Relaxed structures from a DFT study of Mo on W's site at the stacking fault on (110) in WSi2 (I4/mmm)

They can include metastable forms and reference structures, such as a clean host or a free molecule. Learned potentials proposed many of the starting structures, and made any amorphous part.

A guest at one site (MoSi88W43), relaxed in r2SCAN:
132
Lattice="9.0289 0 0 4.4602 7.8503 0 -2.2572 0 24.9182" pbc="T T T"
Si 1.114 0.648 1.168
Si 5.628 0.648 1.168
W 3.372 1.962 1.169
W 7.887 1.962 1.169
Si 5.631 3.277 1.168
Si 10.145 3.277 1.168
Si 3.344 4.573 1.168
Si 7.858 4.573 1.168
W 5.602 5.888 1.169
W 10.117 5.888 1.168
Si 7.861 7.202 1.168
Si 12.375 7.202 1.168
W 0 0 3.441
W 4.515 -0.001 3.44
Si 2.26 1.315 3.438
Si 6.774 1.315 3.438
Si 4.485 2.61 3.439
Si 9 2.61 3.438
W 2.23 3.925 3.44
W 6.745 3.925 3.441
Si 4.49 5.24 3.438
Si 9.004 5.24 3.438
Si 6.715 6.535 3.438
Si 11.23 6.535 3.439
Si 1.112 0.646 5.71
Si 5.625 0.646 5.708
W 3.373 1.962 5.714
W 7.887 1.962 5.715
Si 5.634 3.278 5.71
Si 10.149 3.278 5.708
Si 3.342 4.571 5.708
Si 7.855 4.571 5.708
W 5.603 5.888 5.715
W 10.117 5.888 5.716
Si 7.864 7.204 5.707
Si 12.379 7.204 5.708
W 0.001 0 7.987
Si 2.262 1.313 7.983
Si 6.774 1.312 7.98
Si 4.483 2.611 7.983
Si 9 2.611 7.98
W 2.23 3.925 7.987
W 6.743 3.923 7.987
Si 4.491 5.237 7.979
Si 9.004 5.237 7.98
Si 6.715 6.537 7.979
Si 11.23 6.537 7.98
W 8.974 7.849 7.987
Si 1.144 0.646 10.245
Si 5.655 0.646 10.243
Mo 3.373 1.962 10.24
W 7.887 1.962 10.238
Si 1.09 3.278 10.242
Si 5.601 3.278 10.245
Si 3.372 4.569 10.241
Si 7.886 4.571 10.243
W 5.603 5.888 10.238
W 10.117 5.888 10.239
Si 3.32 7.204 10.242
Si 7.833 7.206 10.24
Si 7.913 0.646 12.469
Si 3.396 0.651 12.467
W 1.114 1.962 12.474
W 5.629 1.964 12.473
Si 3.348 3.275 12.467
Si 7.86 3.28 12.468
Si 5.628 4.572 12.47
Si 10.144 4.571 12.469
W 3.344 5.886 12.473
W 7.859 5.889 12.473
Si 5.576 7.204 12.469
Si 10.089 7.205 12.469
W 2.257 0.001 14.726
W 6.772 0.001 14.727
Si 0.002 1.313 14.734
Si 4.517 1.313 14.733
Si 2.227 2.614 14.733
Si 6.742 2.613 14.734
W 4.488 3.926 14.726
W 9.002 3.926 14.727
Si 2.232 5.238 14.734
Si 6.747 5.239 14.733
Si 4.457 6.538 14.733
Si 8.972 6.539 14.734
Si -1.147 0.647 17.005
Si 3.367 0.647 17.005
W 1.114 1.963 16.998
W 5.629 1.963 16.998
Si 3.376 3.279 17.005
Si 7.891 3.279 17.005
Si 1.083 4.572 17.005
Si 5.597 4.572 17.005
W 3.345 5.888 16.998
W 7.859 5.888 16.998
Si 5.606 7.204 17.005
Si 10.121 7.204 17.005
W 2.257 0 19.272
W 6.771 0 19.272
Si 0.002 1.315 19.275
Si 4.516 1.315 19.275
Si 2.227 2.61 19.275
Si 6.742 2.611 19.275
W 4.487 3.925 19.272
W 9.001 3.925 19.272
Si 2.232 5.24 19.275
Si 6.747 5.24 19.275
Si 4.458 6.536 19.275
Si 8.972 6.536 19.275
Si -1.144 0.648 21.546
Si 3.371 0.648 21.545
W 1.115 1.963 21.544
W 5.629 1.963 21.544
Si 3.373 3.277 21.546
Si 7.888 3.277 21.546
Si 1.087 4.574 21.546
Si 5.601 4.574 21.546
W 3.345 5.888 21.544
W 7.86 5.888 21.544
Si 5.604 7.202 21.546
Si 10.118 7.202 21.546
W 2.257 0 23.816
W 6.772 0 23.816
Si 0.002 1.314 23.816
Si 4.516 1.314 23.816
Si 2.229 2.611 23.816
Si 6.743 2.611 23.816
W 4.487 3.925 23.816
W 9.002 3.925 23.816
Si 2.232 5.24 23.816
Si 6.746 5.24 23.816
Si 4.459 6.536 23.816
Si 8.973 6.536 23.816

A guest at one site (MoSi88W43), relaxed in r2SCAN:
132
Lattice="9.0289 0 0 4.4602 7.8503 0 -2.2572 0 24.9182" pbc="T T T"
Si 1.114 0.648 1.168
Si 5.628 0.648 1.167
W 3.372 1.962 1.168
W 7.886 1.963 1.168
Si 5.631 3.277 1.168
Si 10.145 3.277 1.167
Si 3.344 4.573 1.167
Si 7.858 4.573 1.168
W 5.603 5.887 1.168
W 10.117 5.888 1.168
Si 7.861 7.202 1.167
Si 12.376 7.202 1.168
W 0 0 3.439
W 4.515 0 3.44
Si 2.259 1.314 3.439
Si 6.774 1.314 3.438
Si 4.485 2.61 3.438
Si 9 2.609 3.438
W 2.23 3.925 3.44
W 6.745 3.925 3.441
Si 4.489 5.24 3.438
Si 9.004 5.24 3.437
Si 6.715 6.535 3.438
Si 11.23 6.535 3.439
Si 1.11 0.645 5.71
Si 5.626 0.645 5.707
W 3.373 1.962 5.715
W 7.888 1.961 5.715
Si 5.634 3.278 5.708
Si 10.149 3.277 5.708
Si 3.341 4.572 5.708
Si 7.856 4.571 5.708
W 5.602 5.889 5.715
W 10.117 5.888 5.715
Si 7.864 7.204 5.707
Si 12.38 7.204 5.71
Si 2.26 1.311 7.978
Si 6.777 1.31 7.977
Si 4.485 2.612 7.978
Si 9 2.609 7.978
W 2.23 3.924 7.985
W 6.744 3.924 7.984
Si 4.49 5.24 7.978
Si 9.004 5.236 7.978
Si 6.712 6.539 7.978
Si 11.23 6.538 7.978
Mo 4.46 7.849 7.986
W 8.974 7.849 7.985
Si 1.137 0.646 10.241
Si 5.657 0.646 10.242
W 3.373 1.962 10.238
W 7.888 1.961 10.238
Si 1.089 3.278 10.242
Si 5.603 3.279 10.241
Si 3.371 4.572 10.242
Si 7.886 4.571 10.241
W 5.602 5.888 10.238
W 10.118 5.888 10.238
Si 3.323 7.203 10.24
Si 7.833 7.204 10.241
Si 3.398 0.647 12.47
Si 7.913 0.646 12.47
W 1.115 1.963 12.475
W 5.629 1.963 12.474
Si 3.346 3.279 12.469
Si 7.861 3.279 12.47
Si 5.628 4.572 12.47
Si 10.143 4.572 12.47
W 3.344 5.888 12.475
W 7.859 5.888 12.474
Si 5.576 7.205 12.47
Si 10.091 7.204 12.469
W 2.257 0.001 14.728
W 6.772 0.001 14.728
Si 0.002 1.313 14.734
Si 4.517 1.313 14.734
Si 2.227 2.614 14.734
Si 6.742 2.613 14.735
W 4.488 3.926 14.728
W 9.002 3.926 14.728
Si 2.232 5.238 14.734
Si 6.747 5.238 14.735
Si 4.457 6.539 14.734
Si 8.972 6.539 14.734
Si -1.147 0.647 17.006
Si 3.367 0.647 17.006
W 1.115 1.963 16.998
W 5.629 1.963 16.999
Si 3.376 3.279 17.006
Si 7.891 3.279 17.006
Si 1.083 4.572 17.006
Si 5.597 4.572 17.006
W 3.345 5.888 16.998
W 7.859 5.888 16.998
Si 5.606 7.204 17.006
Si 10.121 7.204 17.006
W 2.257 0 19.273
W 6.771 0 19.273
Si 0.002 1.315 19.275
Si 4.516 1.315 19.275
Si 2.227 2.611 19.276
Si 6.742 2.611 19.276
W 4.487 3.925 19.273
W 9.001 3.925 19.273
Si 2.232 5.24 19.275
Si 6.747 5.24 19.275
Si 4.458 6.536 19.276
Si 8.972 6.536 19.276
Si -1.144 0.648 21.546
Si 3.371 0.648 21.546
W 1.115 1.963 21.545
W 5.629 1.963 21.545
Si 3.373 3.277 21.546
Si 7.888 3.277 21.546
Si 1.087 4.574 21.546
Si 5.601 4.574 21.546
W 3.345 5.888 21.545
W 7.86 5.888 21.545
Si 5.604 7.202 21.546
Si 10.118 7.202 21.546
W 2.257 0 23.816
W 6.772 0 23.816
Si 0.002 1.314 23.816
Si 4.516 1.315 23.816
Si 2.229 2.611 23.816
Si 6.743 2.611 23.816
W 4.487 3.925 23.815
W 9.002 3.925 23.816
Si 2.232 5.24 23.816
Si 6.746 5.24 23.816
Si 4.459 6.536 23.816
Si 8.973 6.536 23.816

A guest at one site (MoSi88W43), relaxed in r2SCAN:
132
Lattice="9.0289 0 0 4.4602 7.8503 0 -2.2572 0 24.9182" pbc="T T T"
Si 1.114 0.648 1.169
Si 5.628 0.648 1.168
W 3.372 1.962 1.167
W 7.887 1.962 1.168
Si 5.631 3.276 1.169
Si 10.145 3.276 1.168
Si 3.344 4.573 1.168
Si 7.858 4.573 1.167
W 5.602 5.888 1.168
W 10.117 5.888 1.169
Si 7.861 7.202 1.168
Si 12.376 7.202 1.167
W 0.001 0 3.441
W 4.514 0.001 3.441
Si 2.261 1.315 3.44
Si 6.774 1.315 3.438
Si 4.484 2.609 3.44
Si 9 2.609 3.438
W 2.231 3.924 3.441
W 6.745 3.925 3.441
Si 4.49 5.239 3.438
Si 9.004 5.24 3.438
Si 6.715 6.536 3.438
Si 11.23 6.535 3.439
Si 1.111 0.646 5.707
Si 5.623 0.647 5.707
Mo 3.373 1.962 5.714
W 7.887 1.962 5.714
Si 5.634 3.278 5.707
Si 10.151 3.277 5.707
Si 3.341 4.568 5.707
Si 7.856 4.571 5.707
W 5.603 5.888 5.714
W 10.117 5.887 5.714
Si 7.864 7.206 5.707
Si 12.378 7.203 5.707
W 4.513 0 7.983
Si 2.262 1.313 7.975
Si 6.774 1.313 7.977
Si 4.484 2.611 7.975
Si 9 2.611 7.977
W 2.231 3.923 7.983
W 6.744 3.924 7.984
Si 4.49 5.236 7.977
Si 9.004 5.237 7.977
Si 6.715 6.538 7.977
Si 11.23 6.537 7.977
W 4.46 7.849 7.984
Si 1.142 0.646 10.241
Si 5.655 0.646 10.242
W 3.373 1.962 10.24
W 7.887 1.962 10.238
Si 1.09 3.278 10.242
Si 5.603 3.278 10.24
Si 3.371 4.571 10.242
Si 7.886 4.571 10.243
W 5.603 5.888 10.238
W 10.117 5.888 10.237
Si 3.319 7.204 10.242
Si 7.834 7.204 10.242
Si 3.398 0.647 12.471
Si 7.912 0.647 12.47
W 1.114 1.963 12.475
W 5.629 1.963 12.475
Si 3.346 3.279 12.47
Si 7.86 3.279 12.47
Si 5.628 4.572 12.47
Si 10.143 4.572 12.471
W 3.344 5.888 12.475
W 7.859 5.888 12.475
Si 5.576 7.205 12.469
Si 10.091 7.204 12.47
W 2.257 0.001 14.728
W 6.772 0.001 14.728
Si 0.002 1.313 14.735
Si 4.517 1.313 14.735
Si 2.227 2.613 14.735
Si 6.742 2.613 14.735
W 4.487 3.926 14.728
W 9.002 3.926 14.728
Si 2.232 5.238 14.735
Si 6.747 5.238 14.735
Si 4.457 6.539 14.735
Si 8.972 6.539 14.735
Si -1.147 0.647 17.006
Si 3.367 0.647 17.006
W 1.115 1.963 16.999
W 5.629 1.963 16.999
Si 3.376 3.279 17.006
Si 7.891 3.279 17.006
Si 1.083 4.572 17.006
Si 5.597 4.572 17.006
W 3.345 5.888 16.999
W 7.859 5.888 16.999
Si 5.606 7.204 17.006
Si 10.121 7.204 17.006
W 2.257 0 19.273
W 6.771 0 19.273
Si 0.002 1.315 19.275
Si 4.516 1.315 19.275
Si 2.228 2.611 19.276
Si 6.742 2.611 19.276
W 4.487 3.925 19.273
W 9.001 3.925 19.273
Si 2.232 5.24 19.275
Si 6.747 5.24 19.275
Si 4.458 6.536 19.276
Si 8.972 6.536 19.276
Si -1.144 0.649 21.546
Si 3.371 0.648 21.546
W 1.115 1.963 21.545
W 5.629 1.963 21.545
Si 3.373 3.277 21.546
Si 7.888 3.277 21.546
Si 1.087 4.574 21.546
Si 5.601 4.574 21.546
W 3.345 5.888 21.545
W 7.86 5.888 21.545
Si 5.604 7.202 21.546
Si 10.118 7.202 21.546
W 2.257 0 23.816
W 6.772 0 23.816
Si 0.002 1.315 23.816
Si 4.516 1.315 23.816
Si 2.228 2.611 23.816
Si 6.743 2.611 23.816
W 4.487 3.925 23.816
W 9.002 3.925 23.816
Si 2.232 5.24 23.816
Si 6.746 5.24 23.816
Si 4.459 6.536 23.816
Si 8.973 6.536 23.816

A guest at one site (MoSi88W43), relaxed in r2SCAN:
132
Lattice="9.0289 0 0 4.4602 7.8503 0 -2.2572 0 24.9182" pbc="T T T"
Si 1.114 0.648 1.167
Si 5.626 0.649 1.167
Mo 3.372 1.962 1.168
W 7.887 1.962 1.168
Si 5.631 3.276 1.167
Si 10.148 3.275 1.167
Si 3.344 4.57 1.167
Si 7.859 4.573 1.167
W 5.602 5.887 1.168
W 10.117 5.887 1.168
Si 7.861 7.204 1.167
Si 12.375 7.201 1.167
W 0.001 0 3.439
W 4.514 0.001 3.439
Si 2.261 1.315 3.434
Si 6.774 1.315 3.437
Si 4.484 2.609 3.435
Si 9 2.609 3.437
W 2.231 3.924 3.439
W 6.745 3.925 3.439
Si 4.49 5.239 3.437
Si 9.004 5.24 3.436
Si 6.715 6.536 3.437
Si 11.23 6.535 3.436
Si 1.112 0.646 5.705
Si 5.625 0.646 5.707
W 3.373 1.962 5.715
W 7.887 1.962 5.714
Si 5.634 3.278 5.705
Si 10.149 3.278 5.706
Si 3.341 4.571 5.707
Si 7.856 4.571 5.707
W 5.603 5.888 5.714
W 10.117 5.887 5.713
Si 7.864 7.204 5.706
Si 12.379 7.204 5.707
Si 2.26 1.312 7.977
Si 6.774 1.312 7.978
Si 4.485 2.612 7.977
Si 9 2.612 7.978
W 2.23 3.925 7.985
W 6.744 3.924 7.985
Si 4.49 5.237 7.978
Si 9.005 5.237 7.977
Si 6.715 6.537 7.978
Si 11.23 6.537 7.978
W 4.46 7.849 7.985
W 8.975 7.849 7.985
Si 1.141 0.646 10.243
Si 5.656 0.646 10.243
W 3.373 1.963 10.238
W 7.887 1.963 10.238
Si 1.089 3.279 10.242
Si 5.604 3.279 10.242
Si 3.371 4.571 10.243
Si 7.886 4.571 10.243
W 5.603 5.888 10.238
W 10.117 5.888 10.238
Si 3.319 7.204 10.242
Si 7.834 7.204 10.242
Si 3.398 0.647 12.471
Si 7.912 0.647 12.471
W 1.114 1.963 12.475
W 5.629 1.963 12.475
Si 3.346 3.279 12.47
Si 7.86 3.279 12.47
Si 5.628 4.572 12.471
Si 10.143 4.572 12.471
W 3.345 5.888 12.475
W 7.859 5.888 12.475
Si 5.576 7.204 12.47
Si 10.09 7.204 12.47
W 2.257 0.001 14.728
W 6.772 0.001 14.728
Si 0.002 1.313 14.735
Si 4.517 1.313 14.735
Si 2.227 2.613 14.735
Si 6.742 2.613 14.735
W 4.487 3.926 14.728
W 9.002 3.926 14.728
Si 2.232 5.238 14.735
Si 6.747 5.238 14.735
Si 4.457 6.539 14.735
Si 8.972 6.539 14.735
Si -1.147 0.647 17.006
Si 3.367 0.647 17.006
W 1.114 1.963 16.999
W 5.629 1.963 16.999
Si 3.376 3.279 17.006
Si 7.891 3.279 17.006
Si 1.083 4.572 17.006
Si 5.597 4.572 17.006
W 3.345 5.888 16.999
W 7.859 5.888 16.999
Si 5.606 7.204 17.006
Si 10.121 7.204 17.006
W 2.257 0 19.273
W 6.771 0 19.273
Si 0.002 1.315 19.276
Si 4.516 1.315 19.276
Si 2.227 2.611 19.276
Si 6.742 2.61 19.276
W 4.487 3.925 19.273
W 9.001 3.926 19.273
Si 2.232 5.24 19.276
Si 6.746 5.24 19.276
Si 4.458 6.536 19.276
Si 8.972 6.536 19.276
Si -1.143 0.649 21.547
Si 3.371 0.649 21.546
W 1.115 1.963 21.544
W 5.629 1.963 21.545
Si 3.373 3.277 21.547
Si 7.888 3.277 21.546
Si 1.087 4.573 21.546
Si 5.601 4.574 21.546
W 3.345 5.888 21.545
W 7.86 5.888 21.545
Si 5.603 7.203 21.546
Si 10.118 7.202 21.546
W 2.257 0.001 23.817
W 6.772 0 23.816
Si 0.002 1.315 23.819
Si 4.515 1.315 23.816
Si 2.228 2.61 23.818
Si 6.744 2.61 23.816
W 4.487 3.925 23.816
W 9.002 3.924 23.816
Si 2.232 5.239 23.816
Si 6.746 5.239 23.817
Si 4.458 6.537 23.816
Si 8.973 6.536 23.817

A guest at one site (MoSi88W43), relaxed in r2SCAN:
132
Lattice="9.0289 0 0 4.4602 7.8503 0 -2.2572 0 24.9182" pbc="T T T"
Si 1.114 0.647 1.167
Si 5.627 0.647 1.164
W 3.373 1.961 1.167
W 7.887 1.962 1.168
Si 5.631 3.276 1.167
Si 10.145 3.277 1.166
Si 3.344 4.573 1.166
Si 7.858 4.574 1.167
W 5.603 5.888 1.168
W 10.116 5.889 1.167
Si 7.862 7.202 1.164
Si 12.375 7.203 1.167
W 0 0 3.44
W 4.515 0 3.441
Si 2.26 1.314 3.437
Si 6.774 1.314 3.435
Si 4.486 2.61 3.437
Si 9 2.61 3.437
W 2.23 3.925 3.439
W 6.745 3.925 3.44
Si 4.49 5.24 3.437
Si 9.004 5.24 3.437
Si 6.716 6.535 3.436
Si 11.23 6.535 3.437
Si 1.111 0.646 5.707
Si 5.625 0.646 5.706
W 3.373 1.963 5.714
W 7.887 1.962 5.714
Si 5.634 3.278 5.707
Si 10.149 3.278 5.706
Si 3.341 4.571 5.707
Si 7.856 4.571 5.707
W 5.603 5.888 5.714
W 10.118 5.887 5.714
Si 7.865 7.204 5.706
Si 12.379 7.204 5.707
Si 2.26 1.312 7.978
Si 6.774 1.312 7.978
Si 4.485 2.612 7.978
Si 9 2.612 7.978
W 2.23 3.924 7.985
W 6.744 3.924 7.985
Si 4.49 5.237 7.978
Si 9.005 5.237 7.978
Si 6.715 6.537 7.978
Si 11.23 6.537 7.978
W 4.46 7.849 7.985
W 8.974 7.849 7.985
Si 1.141 0.646 10.243
Si 5.656 0.646 10.243
W 3.373 1.962 10.238
W 7.887 1.962 10.238
Si 1.089 3.279 10.242
Si 5.604 3.279 10.242
Si 3.371 4.571 10.243
Si 7.886 4.571 10.243
W 5.603 5.888 10.238
W 10.117 5.888 10.238
Si 3.319 7.204 10.242
Si 7.834 7.204 10.242
Si 3.398 0.647 12.471
Si 7.913 0.647 12.471
W 1.114 1.963 12.475
W 5.629 1.963 12.475
Si 3.346 3.279 12.47
Si 7.86 3.279 12.47
Si 5.628 4.572 12.471
Si 10.143 4.572 12.471
W 3.344 5.888 12.475
W 7.859 5.888 12.475
Si 5.576 7.204 12.47
Si 10.09 7.204 12.47
W 2.257 0.001 14.728
W 6.772 0.001 14.728
Si 0.002 1.313 14.735
Si 4.517 1.313 14.735
Si 2.227 2.613 14.735
Si 6.742 2.613 14.735
W 4.487 3.926 14.728
W 9.002 3.926 14.728
Si 2.232 5.238 14.735
Si 6.747 5.238 14.735
Si 4.457 6.539 14.735
Si 8.972 6.539 14.735
Si -1.147 0.647 17.006
Si 3.367 0.647 17.007
W 1.114 1.963 16.999
W 5.629 1.963 16.999
Si 3.376 3.279 17.006
Si 7.891 3.279 17.006
Si 1.083 4.572 17.006
Si 5.597 4.572 17.006
W 3.345 5.888 16.999
W 7.859 5.888 16.999
Si 5.606 7.204 17.007
Si 10.121 7.204 17.006
W 2.257 0 19.272
W 6.771 0 19.273
Si 0.002 1.315 19.276
Si 4.516 1.315 19.277
Si 2.228 2.61 19.276
Si 6.742 2.61 19.276
W 4.487 3.925 19.273
W 9.001 3.925 19.274
Si 2.232 5.241 19.276
Si 6.746 5.241 19.276
Si 4.458 6.536 19.277
Si 8.972 6.536 19.276
Si -1.143 0.648 21.546
Si 3.37 0.648 21.549
W 1.116 1.962 21.546
W 5.629 1.963 21.545
Si 3.374 3.276 21.546
Si 7.888 3.277 21.547
Si 1.087 4.574 21.547
Si 5.601 4.574 21.546
W 3.345 5.888 21.545
W 7.859 5.889 21.546
Si 5.605 7.203 21.549
Si 10.117 7.203 21.546
Mo 2.257 0 23.816
W 6.772 0 23.816
Si 0.004 1.313 23.816
Si 4.516 1.314 23.816
Si 2.229 2.608 23.815
Si 6.743 2.611 23.815
W 4.487 3.925 23.816
W 9.002 3.925 23.816
Si 2.231 5.239 23.816
Si 6.746 5.242 23.816
Si 4.459 6.536 23.815
Si 8.971 6.537 23.815
